Relaxed point defects in PbZrO3 (Pbam)

Each is one defect in a periodic cell, named by the atoms that it adds and removes. Nearby atoms may have rearranged, and its site needn't be the most stable one. Unless it was free, the lattice is the bulk crystal's, which may come from another functional.

Hf in place of one Zr atom (HfO48Pb16Zr15), relaxed in r2SCAN:
80
Lattice="-5.9167 0 8.221 5.9167 0 8.221 0 11.8255 0" pbc="T T T"
O 0.2 2.833 1.822
O -0.183 8.998 1.813
Hf 1.435 4.443 2.056
Zr -1.409 7.362 2.057
O 0.01 5.885 2.185
O 0.002 0.002 2.43
Pb 1.151 1.473 4.097
O -1.325 1.838 4.108
O 1.616 4.09 4.09
Pb -1.802 4.44 4.107
Pb 1.802 7.368 4.111
O -1.628 7.738 4.108
O 1.326 9.985 4.108
Pb -1.152 10.356 4.109
O 0.001 -0.001 5.785
O -2.958 5.908 5.796
O 2.956 5.91 5.786
O 0.001 5.913 6.019
O -2.957 11.821 6.013
O 2.962 11.821 6.023
Zr -1.537 1.464 6.161
Zr 4.382 1.464 6.162
Zr 1.419 4.443 6.156
Zr -1.423 7.378 6.164
Zr -4.38 10.358 6.163
Zr 1.536 10.358 6.16
O 0.186 2.819 6.403
O -2.772 3.09 6.405
O 3.146 3.094 6.382
O -3.152 8.727 6.399
O 2.766 8.727 6.406
O -0.192 9.007 6.404
O -1.18 1.145 8.221
O 4.742 1.148 8.221
Pb 1.204 1.537 8.219
Pb -4.705 1.551 8.228
Pb -1.756 4.375 8.222
Pb 4.171 4.376 8.218
O -4.149 4.753 8.237
O 1.781 4.764 8.217
O -1.784 7.049 8.22
O 4.135 7.045 8.219
Pb -4.168 7.441 8.225
Pb 1.751 7.446 8.226
Pb -1.208 10.287 8.225
Pb 4.708 10.286 8.223
O -4.742 10.682 8.217
O 1.175 10.683 8.22
O 0.183 2.819 10.034
O -2.791 3.095 10.048
O 3.146 3.093 10.039
O -3.144 8.733 10.031
O 2.778 8.732 10.037
O -0.188 8.998 10.036
Zr -1.541 1.468 10.279
Zr 4.382 1.47 10.276
Zr 1.42 4.445 10.278
Zr -1.426 7.373 10.278
Zr -4.379 10.357 10.275
Zr 1.54 10.357 10.276
O -2.96 0.001 10.422
O 2.959 0.003 10.419
O -0.006 5.907 10.419
O -0.003 -0.001 10.65
O -2.977 5.902 10.632
O 2.957 5.911 10.649
Pb 1.154 1.464 12.329
O -1.325 1.836 12.33
O 1.629 4.075 12.332
Pb -1.812 4.434 12.334
Pb 1.81 7.38 12.331
O -1.64 7.739 12.328
O 1.325 9.986 12.328
Pb -1.152 10.357 12.329
O 0 11.824 14.002
O -0.002 5.91 14.244
Zr 1.421 4.445 14.387
Zr -1.424 7.377 14.382
O 0.19 2.816 14.625
O -0.194 9.007 14.621

Hf in place of one Zr atom (HfO48Pb16Zr15, charge +2), loosely relaxed in r2SCAN:
80
Lattice="-5.9167 0 8.221 5.9167 0 8.221 0 11.8255 0" pbc="T T T"
O -0.217 9.012 1.811
O 1.328 2.609 1.85
Zr -1.454 7.382 2.053
O -0.081 5.847 2.156
O -0.015 0.03 2.407
Pb -1.841 4.418 4.047
Pb 1.229 1.425 4.104
O -1.228 1.892 4.05
O 1.523 4.161 4.09
O -1.616 7.721 4.107
O 1.329 10.009 4.117
Pb -1.127 10.302 4.141
Pb 1.836 7.551 4.204
O 2.934 5.932 5.822
O -0.024 11.803 5.807
O -2.978 5.919 5.855
O -2.978 0.034 5.986
O 2.954 0.02 6.114
Zr -1.5 1.481 6.118
Zr 1.401 4.45 6.126
Zr -1.443 7.393 6.144
Zr -4.371 10.345 6.105
Zr 4.364 1.478 6.197
O -0.086 5.846 6.21
Zr 1.526 10.386 6.208
O -2.772 3.098 6.346
O 3.172 3.151 6.329
O 2.755 8.73 6.337
O 0.179 2.819 6.44
O -3.106 8.772 6.415
O -0.181 8.998 6.362
Pb -4.587 1.362 7.944
Pb -1.705 4.527 8.029
O -1.205 1.127 8.203
Pb 1.151 1.549 8.222
O 1.805 4.724 8.228
O -4.164 4.807 8.247
O -1.808 7.066 8.227
O 4.128 7.078 8.212
Pb 1.725 7.375 8.214
Pb -4.18 7.521 8.187
Pb 4.745 10.242 8.196
Pb -1.257 10.307 8.175
O -4.713 10.635 8.201
O 1.141 10.695 8.227
O 4.805 1.413 8.296
Pb 4.128 4.36 8.251
O 0.05 2.888 10.039
O -0.241 9.039 10.031
O -3.111 2.914 10.067
O 3.213 3.11 10.138
O -3.193 8.708 10.07
O 2.726 8.704 10.059
Zr 4.271 1.316 10.3
Zr -1.485 1.368 10.293
Zr 1.385 4.447 10.277
Hf -4.404 4.706 10.321
Zr -1.429 7.396 10.273
Zr 1.465 10.296 10.269
Zr -4.4 10.364 10.269
O 0.075 6.005 10.402
O -2.971 11.807 10.422
O 2.886 11.797 10.425
O -0.038 0.002 10.633
O -2.87 5.868 10.645
O 2.934 5.921 10.62
O -1.372 1.8 12.345
O 1.607 4.123 12.325
Pb 1.765 7.302 12.264
O -1.654 7.787 12.332
O 1.253 9.972 12.326
Pb 1.102 1.554 12.418
Pb -1.189 10.339 12.366
Pb -1.738 4.469 12.527
O -0.002 0.023 14.124
O -0.075 5.859 14.167
Zr 1.422 4.475 14.417
Zr -1.43 7.375 14.395
O 0.213 2.809 14.478
O -0.183 8.997 14.638

Hf in place of one Zr atom (HfO48Pb16Zr15, charge -2), relaxed in r2SCAN:
80
Lattice="-5.9167 0 8.221 5.9167 0 8.221 0 11.8255 0" pbc="T T T"
O 0.142 2.895 1.764
O -0.244 9.074 1.869
O 0.196 6.065 1.991
Hf 1.421 4.459 2.068
Zr -1.398 7.338 2.07
O 0.066 0.053 2.441
Pb 1.13 1.446 4.133
O -1.32 1.813 4.118
O 1.549 4.168 4.093
Pb -1.879 4.34 4.137
Pb 1.866 7.523 4.077
O -1.544 7.731 4.119
O 1.251 9.967 4.116
Pb -1.156 10.289 4.1
O 0.052 0.042 5.793
O -2.877 5.863 5.914
O 3.096 5.782 5.97
O -2.937 11.787 6.026
O 2.987 11.773 5.996
Zr 1.392 4.466 6.131
Zr -1.526 1.435 6.19
Zr 4.375 1.435 6.174
Zr -1.413 7.364 6.164
O -3.183 8.697 6.235
O 2.76 8.703 6.193
Zr -4.385 10.336 6.189
Zr 1.538 10.326 6.184
O 0.195 6.108 6.292
O 3.056 2.99 6.441
O -0.252 9.082 6.382
O 0.14 2.863 6.471
O -2.839 2.992 6.495
Pb -4.314 7.189 8.131
O -1.197 1.093 8.242
O 4.733 1.093 8.216
Pb -4.69 1.654 8.198
Pb -1.812 4.383 8.234
Pb 4.102 4.372 8.177
O -4.145 4.734 8.216
O -1.794 7.223 8.21
Pb 4.693 10.224 8.238
Pb -1.217 10.255 8.23
O -4.728 10.628 8.232
O 1.187 10.624 8.229
Pb 1.243 1.654 8.258
O 1.772 4.738 8.253
Pb 1.604 7.167 8.302
O 4.143 7.237 8.253
O 3.069 2.978 9.934
O 0.156 2.844 10.036
O -2.866 3.012 10.02
O 0.184 6.098 10.13
O -0.242 9.068 10.087
Zr -1.417 7.339 10.247
O 2.749 8.708 10.236
Zr -1.539 1.459 10.281
Zr 4.403 1.454 10.268
O -3.161 8.705 10.285
Zr -4.376 10.345 10.268
Zr 1.549 10.34 10.264
O 2.994 11.791 10.433
Zr 1.478 4.423 10.465
O -2.851 5.799 10.502
O -2.907 11.766 10.464
O 3.033 5.876 10.554
O 0.041 0.032 10.694
Pb 1.136 1.406 12.342
O -1.322 1.836 12.339
Pb -1.762 4.395 12.333
O 0.627 4.55 12.335
Pb 1.809 7.523 12.319
O -1.528 7.572 12.337
O 1.276 9.972 12.337
Pb -1.154 10.289 12.304
O 0.041 0.028 13.981
Zr 1.461 4.431 14.21
Zr -1.424 7.35 14.421
O 0.19 6.106 14.547
O 0.155 2.847 14.645
O -0.229 9.059 14.616

Hf in place of one Zr atom (HfO48Pb16Zr15, charge -1, atomic moments summing to 0.6 μB), loosely relaxed in r2SCAN:
80
Lattice="-5.9167 0 8.221 5.9167 0 8.221 0 11.8255 0" pbc="T T T"
O 0.149 2.869 1.829
O -0.163 8.988 1.782
Hf 1.466 4.432 2.045
Zr -1.398 7.356 2.053
O 0.038 5.915 2.233
O 0.024 0.008 2.38
Pb 1.184 1.579 4.115
O -1.313 1.812 4.101
O 1.553 4.117 4.121
Pb -1.782 4.416 4.149
Pb 1.684 7.272 4.133
O -1.649 7.79 4.091
O 1.319 10.003 4.098
Pb -1.138 10.404 4.08
O 0.117 6.098 5.742
O -2.948 5.927 5.789
O 2.927 5.945 5.787
O -0.047 11.766 5.803
O -2.997 0.033 5.998
O 2.926 0.042 6.024
Zr -1.408 7.405 6.14
Zr 1.538 10.361 6.147
Zr -1.529 1.453 6.165
Zr 4.374 1.47 6.17
Zr 1.332 4.47 6.213
Zr -4.384 10.357 6.162
O 0.282 2.685 6.311
O -2.716 3.124 6.343
O 3.158 3.134 6.349
O -3.111 8.76 6.423
O 2.819 8.773 6.429
O -0.158 8.998 6.431
O -1.181 1.16 8.223
O 4.744 1.179 8.212
Pb 1.217 1.501 8.24
Pb 4.194 4.394 8.221
Pb -1.489 4.473 8.158
O -4.222 4.722 8.242
O 1.838 4.783 8.225
O -1.736 7.013 8.194
O 4.148 7.024 8.225
Pb -4.158 7.438 8.211
Pb 1.768 7.463 8.217
Pb -1.213 10.286 8.226
Pb 4.732 10.274 8.222
O -4.717 10.713 8.215
O 1.193 10.699 8.221
Pb -4.699 1.574 8.263
O 0.147 2.861 10
O 3.118 3.066 10.035
O -3.11 8.741 9.959
O 2.775 8.722 10.025
O -0.198 9.014 10.032
Zr -1.549 1.495 10.284
Zr 4.39 1.476 10.275
O -2.948 2.941 10.252
Zr 1.442 4.439 10.298
Zr -1.435 7.361 10.292
Zr -4.355 10.356 10.273
Zr 1.547 10.362 10.273
O 0.04 5.934 10.361
O -2.872 11.743 10.428
O 2.991 11.801 10.41
O 0.027 0.01 10.656
O -2.986 5.912 10.669
O 2.983 5.905 10.655
O -1.283 1.826 12.342
O 1.617 4.091 12.334
Pb 1.81 7.379 12.3
O -1.526 7.737 12.324
O 1.333 9.971 12.328
Pb -1.151 10.363 12.261
Pb 1.158 1.482 12.396
Pb -1.867 4.405 12.408
O -0.028 11.796 14.009
O -0.02 5.878 14.252
Zr 1.445 4.445 14.423
Zr -1.421 7.375 14.361
O 0.236 2.779 14.587
O -0.141 8.965 14.682
